Relaxed surfaces of Al5Cu4Ni2Ag4 (I4/mmm)

Miller indices refer to the conventional cell with roughly a = 2.9 Å, c = 48.4 Å. A slab's termination, or an adsorbate's site, needn't be the most stable one. Unless it was free, the lattice is the bulk crystal's, which may come from another functional.

A (001) slab with O added as an adsorbate (Ag20Al25Cu20Ni10O), relaxed in r2SCAN with the first 40 atoms held:
76
Lattice="2.9088 5.8175 0 -5.8175 2.9088 0 0 0 36.5284" pbc="T T F"
Ag 0 0 5.987
Ag -2.909 2.909 5.987
Ag 0 2.909 5.987
Ag -2.909 5.818 5.987
Ag 0 5.818 5.987
Ag -1.454 1.454 7.994
Ag -4.363 4.363 7.994
Ag -1.454 4.363 7.994
Ag 1.454 4.363 7.994
Ag -1.454 7.272 7.994
Cu 0 0 9.763
Cu -2.909 2.909 9.763
Cu 0 2.909 9.763
Cu -2.909 5.818 9.763
Cu 0 5.818 9.763
Al -1.454 1.454 11.193
Al -4.363 4.363 11.193
Al -1.454 4.363 11.193
Al 1.454 4.363 11.193
Al -1.454 7.272 11.193
Ni 0 0 12.596
Ni -2.909 2.909 12.596
Ni 0 2.909 12.596
Ni -2.909 5.818 12.596
Ni 0 5.818 12.596
Al -1.454 1.454 13.968
Al -4.363 4.363 13.968
Al -1.454 4.363 13.968
Al 1.454 4.363 13.968
Al -1.454 7.272 13.968
Cu 0 0 15.516
Cu -2.909 2.909 15.516
Cu 0 2.909 15.516
Cu -2.909 5.818 15.516
Cu 0 5.818 15.516
Al -1.454 1.454 17.014
Al -4.363 4.363 17.014
Al -1.454 4.363 17.014
Al 1.454 4.363 17.014
Al -1.454 7.272 17.014
Cu -0.001 0.002 18.508
Cu -2.907 2.91 18.508
Cu 0 2.909 18.508
Cu -2.911 5.817 18.508
Cu 0.001 5.816 18.508
Al -1.455 1.455 20.044
Al -4.364 4.362 20.044
Al -1.454 4.364 20.044
Al 1.455 4.363 20.044
Al -1.454 7.272 20.036
Ni -5.816 2.91 21.412
Ni -2.908 2.907 21.412
Ni 0 2.909 21.425
Ni -2.91 5.819 21.412
Ni -0.001 5.817 21.412
Al -1.457 1.448 22.822
Al -4.357 4.361 22.822
Al -1.46 4.366 22.822
Al 1.457 4.369 22.822
Al -1.454 7.272 22.803
Cu -5.805 2.913 24.249
Cu -2.905 2.896 24.249
Cu -2.913 5.831 24.249
Cu -0.013 5.814 24.249
Cu 0 2.909 24.251
Ag -1.455 1.438 26.012
Ag -4.346 4.362 26.012
Ag -1.471 4.364 26.012
Ag 1.455 4.38 26.012
Ag -1.454 7.272 25.971
Ag -0.05 0.042 28.034
Ag 0 2.909 27.969
Ag -2.866 2.959 28.034
Ag -2.951 5.768 28.034
Ag 0.05 5.775 28.034
O -1.454 7.272 28.712
